Relaxed structures from a DFT study of these cases:
- a 2-atom Al cluster on Si(111), with one CH3 on each top Si atom
- a single Al adatom on Si(111), with one CH3 on each top Si atom
- a 3-atom Al cluster on Si(111), with one CH3 on each top Si atom
- a 4-atom Al cluster on Si(111), with one CH3 on each top Si atom
- a 5-atom Al cluster on Si(111), with one CH3 on each top Si atom
- a 6-atom Al cluster on Si(111), with one CH3 on each top Si atom

They can include metastable forms and reference structures, such as a clean host or a free molecule. Learned potentials proposed many of the starting structures, and made any amorphous part.

A slab (Al4C9H36Si54, net moment 2 μB), relaxed in rev-vdW-DF2 with the first 27 atoms held:
103
Lattice="11.531 0 0 -5.7655 9.9861 0 0 0 29.4" pbc="T T F"
H 1.919 1.111 2
H 5.762 1.111 2
H 9.606 1.111 2
H -0.003 4.44 2
H 3.841 4.44 2
H 7.684 4.44 2
H -1.925 7.769 2
H 1.919 7.769 2
H 5.762 7.769 2
Si 1.919 1.111 3.496
Si 5.762 1.111 3.496
Si 9.606 1.111 3.496
Si -0.003 4.44 3.496
Si 3.841 4.44 3.496
Si 7.684 4.44 3.496
Si -1.925 7.769 3.496
Si 1.919 7.769 3.496
Si 5.762 7.769 3.496
Si 3.841 0.002 4.28
Si 7.684 0.002 4.28
Si 11.528 0.002 4.28
Si 1.919 3.33 4.28
Si 5.762 3.33 4.28
Si 9.606 3.33 4.28
Si -0.003 6.659 4.28
Si 3.841 6.659 4.28
Si 7.684 6.659 4.28
Si -0.002 0.002 6.636
Si 3.841 0.002 6.634
Si 7.684 0.002 6.636
Si 1.918 3.33 6.636
Si 5.762 3.329 6.636
Si 9.606 3.33 6.637
Si -0.004 6.659 6.636
Si 3.84 6.659 6.636
Si 7.685 6.659 6.636
Si -0.003 2.221 7.431
Si 3.84 2.219 7.428
Si 7.684 2.221 7.43
Si -1.925 5.549 7.431
Si 1.917 5.549 7.426
Si 5.763 5.549 7.426
Si -3.845 8.879 7.427
Si -0.004 8.879 7.429
Si 3.841 8.88 7.426
Si -0.003 2.22 9.79
Si 3.84 2.219 9.784
Si 7.685 2.22 9.788
Si -1.924 5.549 9.789
Si 1.918 5.548 9.782
Si 5.763 5.549 9.781
Si -3.844 8.879 9.783
Si -0.004 8.879 9.787
Si 3.841 8.879 9.781
Si 1.919 1.111 10.583
Si 5.762 1.112 10.583
Si 9.606 1.11 10.585
Si -0.002 4.44 10.584
Si 3.841 4.439 10.572
Si 7.683 4.44 10.579
Si -1.925 7.768 10.584
Si 1.92 7.768 10.572
Si 5.764 7.769 10.569
C 1.919 1.108 12.499
C 5.761 1.114 12.5
C 9.603 1.106 12.502
C -0.001 4.441 12.501
C 3.835 4.437 12.484
C 7.675 4.443 12.497
C -1.924 7.768 12.5
C 1.925 7.77 12.489
C 5.768 7.771 12.481
H 2.554 0.301 12.893
H 6.4 0.311 12.895
H 10.225 0.29 12.897
H 0.903 0.96 12.893
H 4.745 0.963 12.894
H 8.583 0.974 12.893
H 2.299 2.061 12.895
H 6.136 2.069 12.893
H 9.996 2.054 12.897
H 0.632 3.633 12.895
H 4.466 3.629 12.882
H 8.303 3.634 12.898
H -1.017 4.297 12.895
H 2.818 4.292 12.876
H 6.653 4.304 12.881
H 0.384 5.393 12.895
H 4.214 5.386 12.889
H 8.056 5.397 12.891
H -1.293 6.957 12.893
H 2.571 6.972 12.883
H 6.414 6.976 12.877
H -2.94 7.628 12.896
H 0.911 7.614 12.886
H 4.759 7.604 12.884
H -1.536 8.718 12.894
H 2.299 8.729 12.875
H 6.134 8.73 12.875
Al 6.132 5.115 16.162
Al 2.732 7.646 16.152
Al 3.567 5.218 16.315
Al 5.299 7.544 16.294

A slab (Al4C9H36Si54), relaxed in PBEsol with the first 27 atoms held:
103
Lattice="11.531 0 0 -5.7655 9.9861 0 0 0 29.4" pbc="T T F"
H 1.919 1.111 2
H 5.762 1.111 2
H 9.606 1.111 2
H -0.003 4.44 2
H 3.841 4.44 2
H 7.684 4.44 2
H -1.925 7.769 2
H 1.919 7.769 2
H 5.762 7.769 2
Si 1.919 1.111 3.496
Si 5.762 1.111 3.496
Si 9.606 1.111 3.496
Si -0.003 4.44 3.496
Si 3.841 4.44 3.496
Si 7.684 4.44 3.496
Si -1.925 7.769 3.496
Si 1.919 7.769 3.496
Si 5.762 7.769 3.496
Si 3.841 0.002 4.28
Si 7.684 0.002 4.28
Si 11.528 0.002 4.28
Si 1.919 3.33 4.28
Si 5.762 3.33 4.28
Si 9.606 3.33 4.28
Si -0.003 6.659 4.28
Si 3.841 6.659 4.28
Si 7.684 6.659 4.28
Si 7.684 0.002 6.626
Si 11.528 0.002 6.626
Si 1.916 3.33 6.625
Si 5.764 3.328 6.625
Si 9.606 3.331 6.626
Si -3.843 6.661 6.624
Si -0.006 6.662 6.624
Si 3.842 6.662 6.625
Si -1.926 9.982 6.624
Si -0.005 2.22 7.41
Si 3.839 2.217 7.396
Si 7.685 2.221 7.409
Si -1.924 5.549 7.409
Si 1.917 5.552 7.398
Si 5.766 5.55 7.397
Si -3.849 8.878 7.41
Si -0.002 8.88 7.411
Si 3.84 8.88 7.409
Si 3.838 2.196 9.742
Si 1.899 5.562 9.745
Si 5.784 5.56 9.743
Si -0.005 2.221 9.757
Si 7.686 2.222 9.757
Si -1.925 5.552 9.757
Si -3.847 8.878 9.758
Si -0.004 8.879 9.76
Si 3.841 8.88 9.756
Si 3.841 4.438 10.446
Si 5.767 1.113 10.549
Si 9.606 1.111 10.55
Si 5.76 7.772 10.55
Si 1.912 1.11 10.554
Si -0.006 4.437 10.55
Si 7.689 4.437 10.553
Si -1.926 7.769 10.55
Si 1.92 7.775 10.552
C 3.846 4.424 12.389
C 1.906 1.092 12.456
C 5.753 1.134 12.453
C 9.607 1.111 12.453
C 0.009 4.45 12.453
C 7.71 4.451 12.456
C 5.753 7.75 12.453
C -1.927 7.773 12.454
C 1.908 7.783 12.455
H 4.523 3.605 12.697
H 2.8 4.244 12.704
H 4.232 5.412 12.707
H 2.562 0.298 12.844
H 10.237 0.298 12.847
H 0.89 0.903 12.836
H 4.733 0.995 12.847
H 8.588 0.971 12.848
H 6.144 2.086 12.847
H 9.996 2.063 12.848
H 8.349 3.641 12.843
H 0.381 5.411 12.843
H 8.11 5.404 12.835
H -1.283 6.973 12.85
H -2.943 7.616 12.847
H 0.889 7.628 12.843
H -1.556 8.732 12.846
H 2.273 8.747 12.843
H 6.382 0.326 12.86
H 2.242 2.046 12.897
H 0.652 3.656 12.868
H -1.005 4.297 12.854
H 6.707 4.322 12.898
H 6.379 6.934 12.852
H 2.548 6.994 12.882
H 4.735 7.609 12.852
H 6.139 8.698 12.86
Al 3.807 4.484 14.809
Al 1.822 3.722 16.188
Al 5.639 5.608 16.156
Al 3.684 4.786 17.523

A slab (Al4C9H36Si54), relaxed in rev-vdW-DF2 with the first 27 atoms held:
103
Lattice="11.531 0 0 -5.7655 9.9861 0 0 0 29.4" pbc="T T F"
H 1.919 1.111 2
H 5.762 1.111 2
H 9.606 1.111 2
H -0.003 4.44 2
H 3.841 4.44 2
H 7.684 4.44 2
H -1.925 7.769 2
H 1.919 7.769 2
H 5.762 7.769 2
Si 1.919 1.111 3.496
Si 5.762 1.111 3.496
Si 9.606 1.111 3.496
Si -0.003 4.44 3.496
Si 3.841 4.44 3.496
Si 7.684 4.44 3.496
Si -1.925 7.769 3.496
Si 1.919 7.769 3.496
Si 5.762 7.769 3.496
Si 3.841 0.002 4.28
Si 7.684 0.002 4.28
Si 11.528 0.002 4.28
Si 1.919 3.33 4.28
Si 5.762 3.33 4.28
Si 9.606 3.33 4.28
Si -0.003 6.659 4.28
Si 3.841 6.659 4.28
Si 7.684 6.659 4.28
Si 7.684 0.002 6.637
Si 11.528 0.002 6.637
Si 1.917 3.33 6.636
Si 5.764 3.328 6.636
Si 9.606 3.331 6.637
Si -3.842 6.661 6.634
Si -0.006 6.662 6.635
Si 3.842 6.661 6.636
Si -1.925 9.983 6.635
Si -0.004 2.22 7.432
Si 3.84 2.216 7.419
Si 7.686 2.22 7.432
Si -1.924 5.55 7.431
Si 1.917 5.552 7.42
Si 5.767 5.55 7.419
Si -3.848 8.878 7.432
Si -0.002 8.88 7.435
Si 3.841 8.879 7.432
Si -0.005 2.22 9.789
Si 3.839 2.2 9.773
Si 7.686 2.22 9.79
Si -1.925 5.551 9.789
Si 1.902 5.56 9.775
Si 5.781 5.558 9.774
Si -3.846 8.877 9.791
Si -0.004 8.878 9.794
Si 3.84 8.88 9.789
Si 3.841 4.438 10.492
Si 1.914 1.11 10.589
Si 5.766 1.113 10.589
Si 9.606 1.111 10.59
Si -0.005 4.438 10.586
Si 7.689 4.437 10.588
Si -1.926 7.769 10.591
Si 1.92 7.773 10.591
Si 5.761 7.771 10.587
C 3.842 4.429 12.437
C 1.912 1.101 12.503
C 5.753 1.132 12.504
C 9.608 1.11 12.505
C 0.01 4.444 12.499
C 7.699 4.445 12.502
C 5.756 7.75 12.5
C -1.927 7.769 12.506
C 1.915 7.772 12.505
H 4.505 3.61 12.762
H 2.805 4.261 12.769
H 4.227 5.405 12.774
H 2.556 0.301 12.895
H 6.371 0.318 12.911
H 10.227 0.291 12.899
H 0.897 0.934 12.892
H 4.734 1.006 12.9
H 8.59 0.983 12.902
H 2.269 2.052 12.924
H 6.155 2.078 12.897
H 10.009 2.054 12.9
H 0.641 3.637 12.902
H 8.325 3.63 12.893
H -1.003 4.304 12.904
H 6.692 4.322 12.926
H 0.399 5.395 12.892
H 8.102 5.392 12.889
H 6.374 6.93 12.894
H -1.295 6.962 12.902
H 2.545 6.971 12.918
H -2.943 7.627 12.901
H 0.899 7.628 12.898
H 4.738 7.619 12.899
H -1.543 8.721 12.9
H 2.295 8.726 12.899
H 6.151 8.692 12.908
Al 3.828 4.457 14.993
Al 5.629 5.687 16.319
Al 1.778 3.806 16.361
Al 3.646 4.899 17.718

A slab (Al5C9H36Si54, net moment 1 μB), relaxed in r2SCAN+rVV10 with the first 27 atoms held:
104
Lattice="11.531 0 0 -5.7655 9.9861 0 0 0 29.4" pbc="T T F"
H 1.919 1.111 2
H 5.762 1.111 2
H 9.606 1.111 2
H -0.003 4.44 2
H 3.841 4.44 2
H 7.684 4.44 2
H -1.925 7.769 2
H 1.919 7.769 2
H 5.762 7.769 2
Si 1.919 1.111 3.496
Si 5.762 1.111 3.496
Si 9.606 1.111 3.496
Si -0.003 4.44 3.496
Si 3.841 4.44 3.496
Si 7.684 4.44 3.496
Si -1.925 7.769 3.496
Si 1.919 7.769 3.496
Si 5.762 7.769 3.496
Si 3.841 0.002 4.28
Si 7.684 0.002 4.28
Si 11.528 0.002 4.28
Si 1.919 3.33 4.28
Si 5.762 3.33 4.28
Si 9.606 3.33 4.28
Si -0.003 6.659 4.28
Si 3.841 6.659 4.28
Si 7.684 6.659 4.28
Si 3.841 0.003 6.631
Si 7.683 0.001 6.629
Si 11.527 0.003 6.631
Si 1.917 3.331 6.631
Si 5.761 3.331 6.63
Si 9.606 3.331 6.63
Si -0.002 6.662 6.629
Si 3.838 6.661 6.629
Si 7.684 6.66 6.629
Si -0.004 2.221 7.415
Si 3.839 2.221 7.413
Si 7.684 2.219 7.407
Si -1.922 5.552 7.406
Si 1.918 5.55 7.413
Si 5.76 5.552 7.406
Si -3.847 8.88 7.412
Si -0.004 8.879 7.416
Si 3.839 8.879 7.413
Si -0.005 2.22 9.768
Si 3.837 2.22 9.765
Si 7.685 2.216 9.755
Si 1.915 5.55 9.766
Si 5.76 5.55 9.755
Si -1.922 5.55 9.754
Si -3.849 8.88 9.763
Si -0.004 8.878 9.771
Si 3.838 8.878 9.765
Si 3.839 4.441 10.546
Si 7.686 4.439 10.522
Si -1.929 7.767 10.549
Si 5.76 7.768 10.546
Si 1.917 1.111 10.556
Si 5.762 1.114 10.55
Si 9.604 1.11 10.555
Si -0.006 4.439 10.554
Si 1.918 7.767 10.558
C 7.691 4.449 12.422
C 1.917 1.112 12.464
C 5.768 1.133 12.46
C 9.596 1.11 12.462
C -0.011 4.442 12.461
C 3.846 4.447 12.454
C -1.938 7.762 12.459
C 1.917 7.768 12.465
C 5.762 7.772 12.455
H 6.782 1.017 12.848
H 5.37 2.08 12.833
H 7.08 3.642 12.832
H 4.862 4.334 12.838
H 8.702 4.332 12.82
H -0.419 5.378 12.849
H 3.445 5.386 12.843
H 7.289 5.385 12.814
H -2.565 6.951 12.837
H 6.78 7.688 12.843
H 5.329 8.696 12.843
H 1.331 0.279 12.858
H 5.156 0.326 12.87
H 8.991 0.288 12.851
H 2.931 1.025 12.857
H 10.607 0.999 12.858
H 1.485 2.038 12.852
H 9.184 2.042 12.853
H -0.618 3.625 12.855
H 3.241 3.63 12.855
H 1 4.33 12.856
H 5.185 6.935 12.853
H 1.309 6.95 12.857
H -0.931 7.624 12.858
H 2.928 7.652 12.86
H -2.33 8.703 12.851
H 1.511 8.704 12.854
Al 6.177 2.451 16.058
Al 4.885 4.683 16.081
Al -2.819 6.755 16.078
Al 6.136 6.815 16.099
Al 7.641 4.487 16.188

A slab (Al5C9H36Si54, net moment 1 μB), relaxed in r2SCAN+rVV10 with the first 27 atoms held:
104
Lattice="11.531 0 0 -5.7655 9.9861 0 0 0 29.4" pbc="T T F"
H 1.919 1.111 2
H 5.762 1.111 2
H 9.606 1.111 2
H -0.003 4.44 2
H 3.841 4.44 2
H 7.684 4.44 2
H -1.925 7.769 2
H 1.919 7.769 2
H 5.762 7.769 2
Si 1.919 1.111 3.496
Si 5.762 1.111 3.496
Si 9.606 1.111 3.496
Si -0.003 4.44 3.496
Si 3.841 4.44 3.496
Si 7.684 4.44 3.496
Si -1.925 7.769 3.496
Si 1.919 7.769 3.496
Si 5.762 7.769 3.496
Si 3.841 0.002 4.28
Si 7.684 0.002 4.28
Si 11.528 0.002 4.28
Si 1.919 3.33 4.28
Si 5.762 3.33 4.28
Si 9.606 3.33 4.28
Si -0.003 6.659 4.28
Si 3.841 6.659 4.28
Si 7.684 6.659 4.28
Si 3.84 0.001 6.627
Si 7.684 0.001 6.629
Si 11.527 0.002 6.629
Si 1.917 3.331 6.628
Si 5.763 3.331 6.628
Si 9.606 3.331 6.628
Si -0.005 6.658 6.627
Si 3.839 6.66 6.629
Si 7.685 6.659 6.628
Si -0.004 2.221 7.414
Si 3.839 2.221 7.406
Si 7.685 2.221 7.411
Si -1.926 5.549 7.416
Si 1.916 5.551 7.411
Si 5.763 5.551 7.41
Si -3.847 8.878 7.413
Si -0.004 8.876 7.409
Si 3.84 8.878 7.415
Si -0.007 2.223 9.765
Si 3.84 2.223 9.752
Si 7.687 2.222 9.759
Si -1.925 5.55 9.768
Si 1.914 5.552 9.76
Si 5.763 5.552 9.759
Si -3.847 8.878 9.763
Si -0.004 8.875 9.757
Si 3.839 8.879 9.765
Si 1.919 1.113 10.543
Si 5.762 1.11 10.532
Si 3.838 4.443 10.537
Si 9.605 1.111 10.557
Si -0.003 4.441 10.558
Si 7.681 4.44 10.552
Si -1.925 7.77 10.555
Si 1.917 7.77 10.554
Si 5.761 7.77 10.554
C 5.756 1.102 12.437
C 3.838 4.447 12.441
C 1.931 1.113 12.454
C 9.601 1.11 12.463
C -0.004 4.439 12.464
C 7.669 4.433 12.46
C -1.926 7.772 12.462
C 1.915 7.771 12.461
C 5.763 7.765 12.461
H 1.34 0.283 12.847
H 5.152 0.275 12.818
H 2.953 1.012 12.827
H 6.767 0.993 12.836
H 5.34 2.029 12.837
H 3.223 3.64 12.845
H 7.053 3.614 12.84
H 4.848 4.313 12.833
H 3.446 5.389 12.83
H 5.153 6.946 12.848
H 8.99 0.294 12.854
H 10.612 0.99 12.857
H 1.518 2.042 12.851
H 9.198 2.045 12.856
H -0.613 3.621 12.853
H 1.007 4.321 12.86
H 8.677 4.309 12.861
H -0.409 5.373 12.856
H 7.263 5.366 12.854
H 1.32 6.945 12.854
H -2.537 6.957 12.855
H 6.774 7.644 12.855
H -0.914 7.651 12.855
H 2.929 7.67 12.852
H -2.327 8.709 12.854
H 1.498 8.702 12.852
H 5.358 8.698 12.858
Al 2.748 0.919 15.941
Al 5.324 1.075 16.016
Al 4.829 5.381 15.998
Al 6.368 3.318 16.089
Al 3.621 3.224 16.383

A slab (Al5C9H36Si54, net moment 1 μB), relaxed in r2SCAN+rVV10 with the first 27 atoms held:
104
Lattice="11.531 0 0 -5.7655 9.9861 0 0 0 29.4" pbc="T T F"
H 1.919 1.111 2
H 5.762 1.111 2
H 9.606 1.111 2
H -0.003 4.44 2
H 3.841 4.44 2
H 7.684 4.44 2
H -1.925 7.769 2
H 1.919 7.769 2
H 5.762 7.769 2
Si 1.919 1.111 3.496
Si 5.762 1.111 3.496
Si 9.606 1.111 3.496
Si -0.003 4.44 3.496
Si 3.841 4.44 3.496
Si 7.684 4.44 3.496
Si -1.925 7.769 3.496
Si 1.919 7.769 3.496
Si 5.762 7.769 3.496
Si 3.841 0.002 4.28
Si 7.684 0.002 4.28
Si 11.528 0.002 4.28
Si 1.919 3.33 4.28
Si 5.762 3.33 4.28
Si 9.606 3.33 4.28
Si -0.003 6.659 4.28
Si 3.841 6.659 4.28
Si 7.684 6.659 4.28
Si -0.002 0.003 6.628
Si 3.84 0.003 6.628
Si 7.683 0.003 6.628
Si 1.918 3.329 6.629
Si 5.762 3.329 6.629
Si 9.605 3.331 6.63
Si -0.005 6.66 6.629
Si 3.84 6.659 6.628
Si 7.684 6.66 6.629
Si -0.004 2.221 7.414
Si 3.84 2.221 7.415
Si 7.684 2.221 7.414
Si 1.917 5.549 7.408
Si 5.762 5.549 7.409
Si -1.926 5.55 7.413
Si -3.846 8.879 7.412
Si -0.005 8.88 7.412
Si 3.84 8.88 7.406
Si -0.005 2.22 9.765
Si 3.839 2.219 9.766
Si 7.684 2.221 9.765
Si 1.915 5.549 9.756
Si 5.763 5.547 9.757
Si -1.926 5.552 9.764
Si -3.843 8.881 9.763
Si -0.008 8.882 9.763
Si 3.84 8.884 9.753
Si -0.006 4.441 10.55
Si 3.838 4.441 10.543
Si 1.919 7.771 10.532
Si 5.761 7.77 10.532
Si 1.916 1.112 10.559
Si 5.763 1.113 10.559
Si 9.605 1.112 10.557
Si 7.684 4.441 10.553
Si -1.925 7.769 10.559
C 1.931 7.776 12.441
C 5.753 7.77 12.441
C 1.912 1.11 12.464
C 5.759 1.114 12.464
C 9.6 1.11 12.462
C -0.001 4.446 12.455
C 7.678 4.444 12.458
C 3.836 4.45 12.451
C -1.924 7.769 12.464
H 0.619 3.638 12.85
H 4.447 3.638 12.848
H 2.823 4.332 12.844
H 6.664 4.316 12.844
H 0.393 5.389 12.841
H 4.237 5.393 12.833
H 2.546 6.958 12.825
H 6.361 6.954 12.837
H 4.733 7.649 12.818
H 0.923 7.658 12.844
H 2.341 8.715 12.821
H 6.147 8.709 12.833
H 2.526 0.297 12.857
H 6.374 0.303 12.86
H 10.204 0.294 12.863
H 0.9 0.983 12.854
H 4.748 0.988 12.854
H 8.587 0.994 12.852
H 2.307 2.047 12.86
H 10.003 2.045 12.856
H 6.154 2.053 12.857
H 8.29 3.632 12.856
H -1.009 4.32 12.854
H 8.067 5.383 12.854
H -1.31 6.957 12.858
H -2.934 7.645 12.858
H -1.526 8.708 12.856
Al 5.245 5.18 15.832
Al 5.176 7.777 15.836
Al 1.853 5.612 15.864
Al 2.607 8.107 15.876
Al 3.643 6.046 17.515

A slab (Al5C9H36Si54, net moment 1 μB), relaxed in r2SCAN+rVV10 with the first 27 atoms held:
104
Lattice="11.531 0 0 -5.7655 9.9861 0 0 0 29.4" pbc="T T F"
H 1.919 1.111 2
H 5.762 1.111 2
H 9.606 1.111 2
H -0.003 4.44 2
H 3.841 4.44 2
H 7.684 4.44 2
H -1.925 7.769 2
H 1.919 7.769 2
H 5.762 7.769 2
Si 1.919 1.111 3.496
Si 5.762 1.111 3.496
Si 9.606 1.111 3.496
Si -0.003 4.44 3.496
Si 3.841 4.44 3.496
Si 7.684 4.44 3.496
Si -1.925 7.769 3.496
Si 1.919 7.769 3.496
Si 5.762 7.769 3.496
Si 3.841 0.002 4.28
Si 7.684 0.002 4.28
Si 11.528 0.002 4.28
Si 1.919 3.33 4.28
Si 5.762 3.33 4.28
Si 9.606 3.33 4.28
Si -0.003 6.659 4.28
Si 3.841 6.659 4.28
Si 7.684 6.659 4.28
Si 3.84 0.002 6.628
Si 7.685 0.002 6.629
Si 11.525 0.003 6.628
Si 1.917 3.331 6.629
Si 5.763 3.331 6.629
Si 9.604 3.33 6.628
Si -0.004 6.658 6.629
Si 3.84 6.659 6.63
Si 7.683 6.657 6.628
Si -0.005 2.222 7.412
Si 3.84 2.222 7.408
Si 7.683 2.221 7.415
Si -1.926 5.548 7.412
Si 1.917 5.55 7.413
Si 5.761 5.55 7.414
Si -3.85 8.877 7.405
Si -0.003 8.878 7.408
Si 3.84 8.878 7.414
Si -0.009 2.224 9.762
Si 3.84 2.224 9.757
Si 7.685 2.223 9.766
Si -1.927 5.545 9.763
Si 1.915 5.55 9.763
Si 5.761 5.551 9.764
Si -3.853 8.876 9.753
Si -0.002 8.878 9.757
Si 3.84 8.879 9.765
Si 1.917 1.11 10.531
Si 5.76 1.112 10.543
Si 3.838 4.442 10.55
Si -1.928 7.769 10.531
Si 9.605 1.11 10.558
Si -0.004 4.441 10.558
Si 7.681 4.441 10.558
Si 1.918 7.768 10.551
Si 5.76 7.769 10.556
C 1.917 1.104 12.439
C -1.94 7.777 12.44
C 5.754 1.103 12.451
C 9.608 1.11 12.463
C -0.008 4.444 12.464
C 3.837 4.434 12.455
C 7.679 4.439 12.463
C 1.91 7.77 12.457
C 5.761 7.767 12.461
H 2.529 0.282 12.82
H 6.378 0.294 12.836
H 0.905 0.979 12.828
H 4.741 0.96 12.835
H 2.318 2.039 12.836
H 4.459 3.624 12.84
H 2.828 4.294 12.849
H -1.325 6.97 12.843
H -2.957 7.653 12.818
H 0.897 7.653 12.845
H -1.548 8.722 12.823
H 2.313 8.706 12.85
H 10.233 0.306 12.855
H 8.6 0.971 12.857
H 6.137 2.043 12.853
H 9.992 2.054 12.855
H 0.603 3.63 12.861
H 8.294 3.627 12.856
H -1.02 4.322 12.853
H 6.667 4.311 12.853
H 0.39 5.381 12.856
H 4.226 5.372 12.855
H 8.072 5.378 12.859
H 2.515 6.953 12.855
H 6.371 6.952 12.855
H 4.75 7.644 12.851
H 6.161 8.7 12.861
Al 2.052 0.483 15.85
Al 4.073 2.126 15.84
Al 0.022 9.207 15.837
Al -2.392 8.231 15.851
Al 4.355 0.332 17.525

A slab (Al5C9H36Si54, net moment 1 μB), relaxed in PBEsol with the first 27 atoms held:
104
Lattice="11.531 0 0 -5.7655 9.9861 0 0 0 29.4" pbc="T T F"
H 1.919 1.111 2
H 5.762 1.111 2
H 9.606 1.111 2
H -0.003 4.44 2
H 3.841 4.44 2
H 7.684 4.44 2
H -1.925 7.769 2
H 1.919 7.769 2
H 5.762 7.769 2
Si 1.919 1.111 3.496
Si 5.762 1.111 3.496
Si 9.606 1.111 3.496
Si -0.003 4.44 3.496
Si 3.841 4.44 3.496
Si 7.684 4.44 3.496
Si -1.925 7.769 3.496
Si 1.919 7.769 3.496
Si 5.762 7.769 3.496
Si 3.841 0.002 4.28
Si 7.684 0.002 4.28
Si 11.528 0.002 4.28
Si 1.919 3.33 4.28
Si 5.762 3.33 4.28
Si 9.606 3.33 4.28
Si -0.003 6.659 4.28
Si 3.841 6.659 4.28
Si 7.684 6.659 4.28
Si 3.841 0.002 6.625
Si 7.685 0.002 6.626
Si 11.528 0.002 6.626
Si -1.924 3.331 6.626
Si 1.918 3.331 6.625
Si 5.764 3.331 6.625
Si -3.846 6.66 6.625
Si -0.004 6.658 6.624
Si 3.841 6.66 6.625
Si -0.003 2.221 7.407
Si 3.841 2.222 7.403
Si 7.685 2.222 7.406
Si -1.926 5.55 7.408
Si 1.918 5.551 7.404
Si 5.764 5.551 7.404
Si -3.846 8.879 7.407
Si -0.002 8.877 7.403
Si 3.841 8.879 7.407
Si 3.841 2.224 9.749
Si 1.915 5.553 9.75
Si -0.001 8.875 9.749
Si -0.006 2.225 9.756
Si 7.688 2.223 9.754
Si -1.927 5.552 9.756
Si 5.763 5.553 9.751
Si -3.846 8.88 9.755
Si 3.84 8.88 9.755
Si 1.919 1.116 10.536
Si 5.764 1.109 10.527
Si 9.606 1.112 10.547
Si -0.005 4.444 10.543
Si 3.839 4.445 10.53
Si 7.682 4.441 10.546
Si -1.924 7.772 10.544
Si 1.92 7.769 10.546
Si 5.762 7.771 10.543
C 1.932 1.109 12.449
C 5.766 1.091 12.436
C -0.004 4.441 12.447
C 3.843 4.461 12.435
C -1.92 7.767 12.45
C 5.761 7.772 12.449
C 9.606 1.11 12.452
C 7.681 4.439 12.455
C 1.925 7.768 12.452
H 1.303 0.292 12.84
H 5.131 0.272 12.813
H 8.972 0.3 12.845
H 6.786 0.942 12.825
H 2.963 0.961 12.819
H 10.625 0.963 12.845
H 5.381 2.039 12.846
H 9.223 2.063 12.85
H -0.648 3.638 12.839
H 7.044 3.627 12.846
H 1.012 4.284 12.841
H 4.855 4.286 12.835
H 8.699 4.291 12.847
H -0.376 5.399 12.843
H 3.488 5.434 12.815
H 7.296 5.392 12.85
H -2.57 6.969 12.841
H 1.286 6.963 12.848
H 5.122 6.965 12.844
H -0.903 7.598 12.838
H 2.944 7.612 12.839
H 6.778 7.622 12.846
H 5.379 8.727 12.842
H 1.557 2.062 12.855
H 3.19 3.681 12.858
H -2.281 8.726 12.854
H 1.556 8.726 12.85
Al 2.771 0.985 15.788
Al 5.35 1.318 15.811
Al 4.387 5.548 15.784
Al 6.169 3.654 15.922
Al 3.492 3.295 16.409

A slab (Al5C9H36Si54, net moment 1 μB), relaxed in rev-vdW-DF2 with the first 27 atoms held:
104
Lattice="11.531 0 0 -5.7655 9.9861 0 0 0 29.4" pbc="T T F"
H 1.919 1.111 2
H 5.762 1.111 2
H 9.606 1.111 2
H -0.003 4.44 2
H 3.841 4.44 2
H 7.684 4.44 2
H -1.925 7.769 2
H 1.919 7.769 2
H 5.762 7.769 2
Si 1.919 1.111 3.496
Si 5.762 1.111 3.496
Si 9.606 1.111 3.496
Si -0.003 4.44 3.496
Si 3.841 4.44 3.496
Si 7.684 4.44 3.496
Si -1.925 7.769 3.496
Si 1.919 7.769 3.496
Si 5.762 7.769 3.496
Si 3.841 0.002 4.28
Si 7.684 0.002 4.28
Si 11.528 0.002 4.28
Si 1.919 3.33 4.28
Si 5.762 3.33 4.28
Si 9.606 3.33 4.28
Si -0.003 6.659 4.28
Si 3.841 6.659 4.28
Si 7.684 6.659 4.28
Si 3.84 0 6.636
Si 7.684 0.001 6.637
Si 11.528 0.001 6.638
Si 1.917 3.33 6.636
Si 5.763 3.33 6.635
Si 9.607 3.33 6.636
Si -0.005 6.657 6.635
Si 3.84 6.659 6.637
Si 7.685 6.659 6.636
Si -0.004 2.22 7.43
Si 3.84 2.22 7.421
Si 7.686 2.22 7.426
Si -1.925 5.549 7.432
Si 1.917 5.55 7.427
Si 5.763 5.55 7.427
Si -3.847 8.877 7.429
Si -0.003 8.875 7.425
Si 3.84 8.877 7.432
Si -0.006 2.221 9.788
Si 3.84 2.22 9.773
Si 7.688 2.221 9.782
Si -1.924 5.549 9.791
Si 1.915 5.55 9.784
Si 5.763 5.551 9.783
Si -3.847 8.876 9.787
Si -0.003 8.873 9.781
Si 3.841 8.878 9.791
Si 1.92 1.112 10.572
Si 5.763 1.109 10.559
Si 9.605 1.11 10.588
Si -0.003 4.439 10.588
Si 3.84 4.44 10.566
Si 7.683 4.438 10.58
Si -1.925 7.769 10.586
Si 1.918 7.768 10.584
Si 5.763 7.768 10.586
C 1.93 1.115 12.491
C 5.756 1.103 12.473
C 9.603 1.109 12.505
C -0.002 4.433 12.505
C 3.839 4.439 12.479
C 7.672 4.432 12.498
C -1.925 7.77 12.504
C 1.911 7.768 12.503
C 5.764 7.766 12.503
H 1.333 0.281 12.889
H 5.144 0.273 12.856
H 8.987 0.287 12.899
H 2.958 1.013 12.872
H 6.774 0.987 12.874
H 10.622 0.986 12.901
H 5.342 2.039 12.875
H 1.513 2.051 12.887
H 9.198 2.05 12.903
H -0.617 3.61 12.896
H 3.219 3.625 12.884
H 7.048 3.611 12.882
H 1.016 4.311 12.902
H 4.857 4.303 12.874
H 8.687 4.301 12.902
H -0.408 5.375 12.903
H 3.444 5.387 12.873
H 7.269 5.377 12.893
H 1.304 6.939 12.895
H 5.145 6.946 12.896
H -2.547 6.952 12.897
H -0.907 7.64 12.899
H 6.782 7.637 12.899
H 2.931 7.657 12.9
H -2.323 8.716 12.901
H 1.496 8.708 12.895
H 5.364 8.71 12.9
Al 2.82 0.869 16.022
Al 5.443 1.027 16.086
Al 4.84 5.372 16.06
Al 6.456 3.303 16.151
Al 3.699 3.175 16.529
